Relaxed structures from a DFT study of Si substituting for Ni at the coincidence interface of NiAl(110) with Ta-terminated WC-type TaN(0001)

They can include metastable forms and reference structures, such as a clean host or a free molecule. Learned potentials proposed many of the starting structures, and made any amorphous part.

A slab (Al78N60Ni77SiTa80), relaxed in r2SCAN with the first 66 atoms held:
296
Lattice="-8.5906 8.0993 0 -5.7271 -12.149 0 0 0 34.22" pbc="T T F"
N -5.776 -12.077 13.678
N -7.926 -10.06 13.691
N -5.057 -9.253 13.666
N -7.192 -7.238 13.715
N -4.347 -6.405 13.658
N -9.377 -5.212 13.719
N -6.496 -4.389 13.7
N -3.619 -3.574 13.664
N -11.529 -3.186 13.681
N -8.662 -2.391 13.712
N -5.774 -1.571 13.706
N -2.891 -0.736 13.701
N -10.801 -0.348 13.687
N -7.946 0.446 13.712
N -5.075 1.257 13.721
N -10.095 2.502 13.665
N -7.24 3.281 13.685
N -4.354 4.089 13.689
N -9.35 5.323 13.689
N -6.504 6.116 13.692
Ta -6.258 -10.439 15.127
Ta -10.57 -6.49 15.116
Ta -4.807 -4.744 15.087
Ta -12.706 -4.4 15.136
Ta -1.972 -3.976 15.134
Ta -4.045 -1.955 15.143
Ta -12.017 -1.556 15.139
Ta -1.183 -1.141 15.142
Ta -11.3 1.288 15.13
Ta -8.502 2.066 15.136
Ta -8.389 -8.433 15.154
Ta -5.473 -7.631 15.151
Ta -7.681 -5.612 15.211
Ta -9.924 -3.611 15.167
Ta -6.971 -2.798 15.161
Ta -9.159 -0.771 15.153
Ta -6.274 0.002 15.209
Ta -3.388 0.92 15.209
Ta -5.632 2.887 15.154
Ta -7.689 4.861 15.161
Ni -6.776 -7.657 17.292
Ni -6.16 -3.87 17.343
Ni -3.618 -3.742 17.341
Ni -8.66 -3.427 17.311
Ni -9.226 4.608 17.335
Al -5 -9.488 17.447
Ni -9.249 -7.402 17.401
Al -4.876 -5.99 17.439
Ni -12.14 -3.371 17.392
Ni -11.786 0.283 17.415
Ni -0.622 0.339 17.368
Ni -8.971 0.642 17.386
Ni -6.026 4.74 17.429
Al -7.783 -9.829 17.483
Al -10.506 -5.218 17.467
Al -10.401 -1.681 17.462
Al -2.237 -1.731 17.526
Al -7.613 -1.33 17.498
Al -10.517 2.52 17.458
Al -7.501 2.811 17.491
Al -7.726 6.531 17.461
Al -5.051 -1.598 17.575
Ni -3.52 0.257 17.595
Ni -6.215 0.777 17.558
Al -4.656 2.576 17.6
Al -7.745 -5.571 17.841
Ta -6.258 -10.475 6.503
Ta -8.406 -8.45 6.508
Ta -5.543 -7.64 6.502
Ta -10.552 -6.427 6.507
Ta -7.69 -5.615 6.508
Ta -4.827 -4.804 6.502
Ta -12.7 -4.402 6.503
Ta -1.962 -3.995 6.5
Ta -9.836 -3.592 6.508
Ta -6.974 -2.78 6.509
Ta -4.111 -1.969 6.506
Ta -11.984 -1.567 6.502
Ta -1.246 -1.16 6.503
Ta -9.12 -0.757 6.507
Ta -6.257 0.053 6.511
Ta -3.395 0.864 6.509
Ta -11.268 1.269 6.5
Ta -8.404 2.077 6.505
Ta -5.541 2.887 6.509
Ta -7.688 4.913 6.504
N -5.781 -12.094 7.971
N -7.931 -10.069 7.976
N -5.066 -9.259 7.97
N -7.215 -7.234 7.976
N -4.35 -6.424 7.968
N -12.223 -6.021 7.973
N -9.361 -5.211 7.978
N -6.5 -4.399 7.976
N -3.634 -3.587 7.97
N -11.507 -3.186 7.972
N -8.645 -2.376 7.978
N -5.783 -1.565 7.979
N -2.918 -0.753 7.975
N -10.791 -0.351 7.971
N -7.928 0.458 7.977
N -5.066 1.268 7.98
N -10.075 2.485 7.969
N -7.212 3.293 7.975
N -4.35 4.103 7.977
N -9.36 5.32 7.97
Ta -6.262 -10.47 9.376
Ta -8.41 -8.447 9.384
Ta -5.546 -7.635 9.376
Ta -10.557 -6.425 9.383
Ta -7.694 -5.612 9.387
Ta -4.831 -4.8 9.374
Ta -12.704 -4.398 9.377
Ta -1.965 -3.99 9.372
Ta -9.841 -3.589 9.384
Ta -6.978 -2.778 9.386
Ta -4.114 -1.965 9.381
Ta -11.988 -1.563 9.375
Ta -1.249 -1.156 9.378
Ta -9.125 -0.754 9.383
Ta -6.262 0.056 9.389
Ta -3.398 0.868 9.387
Ta -11.272 1.273 9.372
Ta -8.409 2.08 9.379
Ta -5.546 2.889 9.385
Ta -7.693 4.916 9.378
N -5.781 -12.09 10.821
N -7.933 -10.067 10.829
N -5.067 -9.255 10.82
N -7.216 -7.228 10.833
N -4.351 -6.42 10.815
N -9.36 -5.211 10.836
N -6.505 -4.399 10.831
N -3.634 -3.581 10.818
N -11.509 -3.185 10.825
N -8.648 -2.376 10.834
N -5.784 -1.563 10.836
N -2.918 -0.748 10.831
N -10.793 -0.349 10.822
N -7.93 0.457 10.834
N -5.067 1.267 10.839
N -10.078 2.487 10.818
N -7.216 3.291 10.829
N -4.353 4.099 10.831
N -9.36 5.324 10.822
N -6.499 6.127 10.825
Ta -4.83 -4.795 12.249
Ta -6.259 -10.466 12.259
Ta -8.408 -8.447 12.274
Ta -5.544 -7.629 12.261
Ta -10.557 -6.43 12.267
Ta -7.694 -5.613 12.292
Ta -12.704 -4.401 12.261
Ta -1.963 -3.984 12.253
Ta -9.842 -3.593 12.277
Ta -6.981 -2.778 12.279
Ta -4.11 -1.957 12.27
Ta -11.988 -1.561 12.26
Ta -1.246 -1.15 12.267
Ta -9.127 -0.759 12.274
Ta -6.261 0.051 12.289
Ta -3.397 0.869 12.286
Ta -11.273 1.277 12.254
Ta -8.413 2.075 12.266
Ta -5.548 2.88 12.277
Ta -7.694 4.913 12.266
Ni -3.436 -5.672 19.423
Al -13.466 -3.559 19.448
Ni -11.993 -1.536 19.422
Ni -6.355 -9.679 19.492
Al -4.874 -7.683 19.479
Al -10.545 -7.568 19.544
Ni -11.952 -5.511 19.46
Al -4.859 -3.616 19.495
Al -2.026 -3.606 19.458
Al -10.517 -3.493 19.489
Ni -9.029 -1.5 19.504
Al -2.009 0.426 19.516
Al -10.499 0.482 19.455
Al -7.67 0.563 19.529
Ni -9.087 2.553 19.456
Al -7.675 4.612 19.465
Ni -9.183 6.55 19.461
Al -7.754 -7.638 19.557
Ni -6.211 -5.632 19.614
Al -7.645 -3.536 19.554
Ni -3.511 -1.574 19.586
Ni -6.286 -1.502 19.614
Al -4.863 0.506 19.6
Ni -3.389 2.478 19.611
Ni -6.216 2.578 19.576
Ni -9.197 -5.557 19.657
Al -4.842 -9.636 21.49
Ni -6.262 -7.599 21.54
Ni -12.012 -3.535 21.484
Ni -3.416 -3.529 21.512
Al -10.555 -1.541 21.495
Al -1.975 -1.537 21.532
Ni -11.972 0.468 21.469
Ni -9.134 0.495 21.529
Ni -0.546 0.485 21.515
Al -10.567 2.519 21.485
Al -7.721 2.536 21.544
Ni -9.145 4.548 21.468
Ni -6.282 4.527 21.539
Al -7.707 6.57 21.499
Al -7.694 -9.63 21.579
Ni -9.145 -7.586 21.599
Al -10.609 -5.573 21.591
Al -7.692 -5.586 21.587
Al -4.795 -5.597 21.554
Ni -9.129 -3.578 21.554
Ni -6.25 -3.576 21.571
Al -7.71 -1.535 21.583
Al -4.863 -1.522 21.6
Ni -6.296 0.519 21.604
Ni -3.41 0.484 21.596
Al -4.838 2.526 21.605
Al -4.808 -7.609 23.537
Ni -3.384 -5.568 23.547
Al -13.424 -3.566 23.536
Al -1.974 -3.542 23.533
Ni -11.993 -1.561 23.524
Al -10.577 0.481 23.533
Ni -6.235 -9.626 23.562
Al -7.673 -7.605 23.59
Ni -12.032 -5.6 23.586
Ni -9.128 -5.597 23.615
Ni -6.244 -5.575 23.593
Al -10.576 -3.581 23.556
Al -7.696 -3.566 23.585
Al -4.819 -3.542 23.57
Ni -9.161 -1.558 23.564
Ni -6.281 -1.53 23.599
Ni -3.392 -1.484 23.571
Al -7.742 0.487 23.588
Al -4.856 0.512 23.602
Al -1.958 0.515 23.57
Ni -9.16 2.512 23.561
Ni -6.321 2.513 23.609
Ni -3.401 2.534 23.607
Al -7.74 4.541 23.554
Al -4.863 4.537 23.596
Ni -9.135 6.584 23.557
Ni -11.982 0.454 25.546
Al -7.68 -9.612 25.59
Al -4.826 -9.646 25.573
Ni -9.117 -7.595 25.587
Ni -6.2 -7.586 25.587
Al -10.589 -5.604 25.602
Al -7.661 -5.59 25.645
Al -4.78 -5.577 25.578
Ni -12.006 -3.573 25.568
Ni -9.125 -3.594 25.58
Ni -6.229 -3.573 25.594
Ni -3.398 -3.509 25.551
Al -10.562 -1.57 25.576
Al -7.72 -1.543 25.586
Al -4.853 -1.499 25.596
Al -1.966 -1.507 25.586
Ni -9.193 0.498 25.593
Ni -6.325 0.511 25.595
Ni -3.397 0.509 25.579
Ni -0.527 0.498 25.571
Al -10.605 2.52 25.57
Al -7.768 2.517 25.644
Al -4.848 2.525 25.61
Ni -9.187 4.529 25.586
Ni -6.322 4.515 25.586
Al -7.718 6.551 25.588
Ni -6.284 -9.661 27.506
Ni -12.027 -5.609 27.515
Ni -9.165 -5.604 27.509
Ni -6.118 -5.583 27.538
Ni -11.988 -1.593 27.481
Ni -9.105 -1.588 27.509
Ni -6.326 -1.491 27.512
Ni -3.412 -1.471 27.485
Ni -6.272 2.523 27.517
Ni -3.384 2.537 27.505
Ni -9.104 6.603 27.515
Ni -9.307 2.516 27.555
Al -4.826 -7.731 27.682
Al -7.668 -7.592 27.688
Al -13.419 -3.565 27.699
Al -10.565 -3.594 27.692
Al -7.68 -3.597 27.696
Al -4.845 -3.424 27.681
Al -1.978 -3.421 27.687
Al -10.563 0.352 27.688
Al -7.749 0.519 27.704
Al -4.852 0.521 27.687
Al -1.976 0.505 27.695
Al -7.744 4.521 27.701
Al -4.849 4.533 27.693
Si -3.39 -5.578 27.913

A slab (Al78N60Ni77SiTa80), relaxed in r2SCAN with the first 66 atoms held:
296
Lattice="-8.5906 8.0993 0 -5.7271 -12.149 0 0 0 34.22" pbc="T T F"
N -5.776 -12.077 13.678
N -7.926 -10.06 13.691
N -5.057 -9.253 13.666
N -7.192 -7.238 13.715
N -4.347 -6.405 13.658
N -9.377 -5.212 13.719
N -6.496 -4.389 13.7
N -3.619 -3.574 13.664
N -11.529 -3.186 13.681
N -8.662 -2.391 13.712
N -5.774 -1.571 13.706
N -2.891 -0.736 13.701
N -10.801 -0.348 13.687
N -7.946 0.446 13.712
N -5.075 1.257 13.721
N -10.095 2.502 13.665
N -7.24 3.281 13.685
N -4.354 4.089 13.689
N -9.35 5.323 13.689
N -6.504 6.116 13.692
Ta -6.258 -10.439 15.127
Ta -10.57 -6.49 15.116
Ta -4.807 -4.744 15.087
Ta -12.706 -4.4 15.136
Ta -1.972 -3.976 15.134
Ta -4.045 -1.955 15.143
Ta -12.017 -1.556 15.139
Ta -1.183 -1.141 15.142
Ta -11.3 1.288 15.13
Ta -8.502 2.066 15.136
Ta -8.389 -8.433 15.154
Ta -5.473 -7.631 15.151
Ta -7.681 -5.612 15.211
Ta -9.924 -3.611 15.167
Ta -6.971 -2.798 15.161
Ta -9.159 -0.771 15.153
Ta -6.274 0.002 15.209
Ta -3.388 0.92 15.209
Ta -5.632 2.887 15.154
Ta -7.689 4.861 15.161
Ni -6.776 -7.657 17.292
Ni -6.16 -3.87 17.343
Ni -3.618 -3.742 17.341
Ni -8.66 -3.427 17.311
Ni -9.226 4.608 17.335
Al -5 -9.488 17.447
Ni -9.249 -7.402 17.401
Al -4.876 -5.99 17.439
Ni -12.14 -3.371 17.392
Ni -11.786 0.283 17.415
Ni -0.622 0.339 17.368
Ni -8.971 0.642 17.386
Ni -6.026 4.74 17.429
Al -7.783 -9.829 17.483
Al -10.506 -5.218 17.467
Al -10.401 -1.681 17.462
Al -2.237 -1.731 17.526
Al -7.613 -1.33 17.498
Al -10.517 2.52 17.458
Al -7.501 2.811 17.491
Al -7.726 6.531 17.461
Al -5.051 -1.598 17.575
Ni -3.52 0.257 17.595
Ni -6.215 0.777 17.558
Al -4.656 2.576 17.6
Al -7.745 -5.571 17.841
Ta -6.259 -10.475 6.502
Ta -8.407 -8.45 6.507
Ta -5.543 -7.64 6.501
Ta -10.552 -6.427 6.506
Ta -7.691 -5.615 6.507
Ta -4.828 -4.804 6.501
Ta -12.7 -4.402 6.502
Ta -1.962 -3.995 6.499
Ta -9.836 -3.592 6.506
Ta -6.975 -2.78 6.508
Ta -4.111 -1.969 6.505
Ta -11.984 -1.566 6.501
Ta -1.246 -1.16 6.502
Ta -9.12 -0.757 6.506
Ta -6.258 0.053 6.51
Ta -3.395 0.865 6.508
Ta -11.269 1.269 6.499
Ta -8.404 2.077 6.504
Ta -5.541 2.887 6.508
Ta -7.688 4.912 6.503
N -5.781 -12.094 7.97
N -7.931 -10.069 7.975
N -5.066 -9.259 7.969
N -7.216 -7.234 7.975
N -4.35 -6.424 7.968
N -12.224 -6.022 7.972
N -9.361 -5.211 7.977
N -6.501 -4.399 7.975
N -3.634 -3.587 7.969
N -11.507 -3.186 7.971
N -8.645 -2.376 7.976
N -5.783 -1.565 7.978
N -2.918 -0.753 7.974
N -10.791 -0.351 7.97
N -7.928 0.458 7.976
N -5.066 1.268 7.979
N -10.076 2.484 7.968
N -7.212 3.293 7.974
N -4.35 4.103 7.977
N -9.36 5.32 7.969
Ta -6.262 -10.47 9.375
Ta -8.41 -8.447 9.383
Ta -5.546 -7.635 9.375
Ta -10.557 -6.425 9.382
Ta -7.695 -5.612 9.386
Ta -4.831 -4.8 9.373
Ta -12.704 -4.398 9.376
Ta -1.966 -3.99 9.371
Ta -9.841 -3.589 9.383
Ta -6.979 -2.777 9.385
Ta -4.114 -1.965 9.38
Ta -11.988 -1.563 9.374
Ta -1.25 -1.156 9.377
Ta -9.125 -0.754 9.382
Ta -6.262 0.056 9.388
Ta -3.398 0.868 9.386
Ta -11.272 1.273 9.371
Ta -8.409 2.08 9.378
Ta -5.546 2.889 9.384
Ta -7.693 4.916 9.377
N -5.781 -12.09 10.82
N -7.932 -10.067 10.829
N -5.067 -9.255 10.819
N -7.217 -7.228 10.832
N -4.351 -6.42 10.815
N -9.36 -5.211 10.835
N -6.505 -4.399 10.831
N -3.634 -3.581 10.817
N -11.51 -3.185 10.825
N -8.648 -2.376 10.833
N -5.784 -1.563 10.835
N -2.918 -0.748 10.83
N -10.794 -0.349 10.822
N -7.93 0.457 10.833
N -5.067 1.267 10.838
N -10.078 2.487 10.817
N -7.216 3.291 10.828
N -4.353 4.099 10.831
N -9.36 5.324 10.821
N -6.499 6.127 10.824
Ta -4.83 -4.795 12.249
Ta -6.259 -10.466 12.259
Ta -8.408 -8.447 12.273
Ta -5.544 -7.629 12.26
Ta -10.557 -6.429 12.267
Ta -7.693 -5.613 12.292
Ta -12.704 -4.401 12.26
Ta -1.963 -3.984 12.252
Ta -9.842 -3.593 12.276
Ta -6.981 -2.778 12.278
Ta -4.109 -1.957 12.27
Ta -11.988 -1.561 12.259
Ta -1.245 -1.15 12.266
Ta -9.127 -0.759 12.273
Ta -6.261 0.051 12.289
Ta -3.396 0.869 12.286
Ta -11.273 1.276 12.254
Ta -8.413 2.075 12.265
Ta -5.548 2.88 12.277
Ta -7.694 4.914 12.266
Ni -3.435 -5.672 19.426
Al -13.47 -3.559 19.445
Ni -11.995 -1.537 19.421
Ni -6.353 -9.676 19.492
Al -4.87 -7.682 19.482
Al -10.54 -7.562 19.538
Ni -11.953 -5.509 19.455
Al -4.857 -3.611 19.498
Al -2.03 -3.604 19.456
Al -10.517 -3.49 19.483
Ni -9.027 -1.494 19.507
Al -2.008 0.427 19.516
Al -10.497 0.483 19.462
Al -7.671 0.565 19.534
Ni -9.089 2.553 19.451
Al -7.674 4.613 19.46
Ni -9.187 6.542 19.469
Al -7.744 -7.632 19.56
Ni -6.204 -5.629 19.614
Al -7.639 -3.532 19.552
Ni -3.512 -1.568 19.591
Ni -6.281 -1.494 19.617
Al -4.861 0.51 19.602
Ni -3.384 2.489 19.606
Ni -6.213 2.583 19.57
Ni -9.19 -5.543 19.663
Al -4.838 -9.63 21.496
Ni -9.132 -3.578 21.547
Ni -12.019 -3.537 21.472
Ni -3.415 -3.522 21.52
Al -10.56 -1.539 21.49
Al -1.977 -1.528 21.541
Ni -11.974 0.472 21.478
Ni -0.544 0.492 21.516
Al -10.57 2.524 21.476
Al -7.715 2.54 21.529
Ni -6.278 4.531 21.528
Ni -9.147 4.552 21.465
Al -7.708 6.576 21.497
Al -7.687 -9.625 21.578
Ni -9.142 -7.585 21.588
Ni -6.25 -7.594 21.55
Al -10.614 -5.571 21.582
Al -7.683 -5.584 21.587
Al -4.79 -5.592 21.56
Ni -6.242 -3.571 21.574
Al -7.704 -1.534 21.58
Al -4.86 -1.518 21.612
Ni -9.129 0.495 21.564
Ni -6.293 0.519 21.608
Ni -3.406 0.493 21.596
Al -4.834 2.526 21.597
Al -10.594 -3.581 23.543
Al -13.423 -3.547 23.536
Al -1.973 -3.519 23.536
Ni -9.161 -1.602 23.523
Ni -11.981 -1.525 23.54
Al -10.558 0.495 23.549
Ni -9.158 2.576 23.502
Al -7.718 4.557 23.539
Ni -6.226 -9.605 23.569
Al -7.682 -7.597 23.577
Al -4.788 -7.593 23.57
Ni -12.03 -5.591 23.583
Ni -9.146 -5.593 23.596
Ni -6.23 -5.574 23.602
Ni -3.366 -5.562 23.554
Al -7.696 -3.573 23.575
Al -4.82 -3.54 23.579
Ni -6.3 -1.519 23.613
Ni -3.391 -1.496 23.6
Al -7.755 0.49 23.621
Al -4.849 0.508 23.605
Al -1.952 0.518 23.57
Ni -6.32 2.501 23.593
Ni -3.402 2.537 23.596
Al -4.863 4.539 23.58
Ni -9.122 6.596 23.562
Ni -6.256 -11.639 25.572
Al -7.683 -9.611 25.592
Al -4.822 -9.606 25.592
Ni -9.137 -7.596 25.57
Ni -6.251 -7.588 25.566
Al -10.58 -5.579 25.605
Al -7.698 -5.573 25.604
Al -4.807 -5.584 25.604
Ni -12.042 -3.579 25.576
Ni -9.143 -3.554 25.56
Ni -6.245 -3.56 25.587
Ni -3.415 -3.51 25.585
Al -10.622 -1.628 25.567
Al -7.691 -1.567 25.605
Al -4.834 -1.507 25.615
Al -1.954 -1.52 25.603
Ni -11.872 0.498 25.633
Ni -6.284 0.5 25.612
Ni -3.377 0.507 25.579
Al -4.837 2.522 25.605
Al -10.61 2.619 25.57
Al -7.698 2.552 25.598
Ni -9.134 4.539 25.558
Ni -6.279 4.544 25.582
Al -7.718 6.558 25.602
Si -9.259 0.49 25.933
Ni -6.265 -9.619 27.505
Ni -12.014 -5.585 27.521
Ni -9.139 -5.56 27.509
Ni -6.263 -5.562 27.508
Ni -3.408 -5.568 27.539
Ni -12.012 -1.534 27.528
Ni -6.255 -1.524 27.526
Ni -3.382 -1.524 27.52
Ni -9.183 -1.408 27.481
Ni -9.18 2.393 27.487
Ni -6.257 2.522 27.516
Ni -3.383 2.53 27.506
Ni -9.129 6.557 27.527
Al -7.7 -7.587 27.687
Al -4.862 -7.594 27.692
Al -13.434 -3.554 27.706
Al -1.958 -3.567 27.698
Al -10.568 -3.543 27.69
Al -7.721 -3.525 27.681
Al -4.832 -3.543 27.707
Al -4.802 0.503 27.701
Al -1.955 0.501 27.701
Al -7.722 4.514 27.691
Al -4.836 4.55 27.691
Al -7.581 0.496 27.919
Al -10.728 0.494 28.06
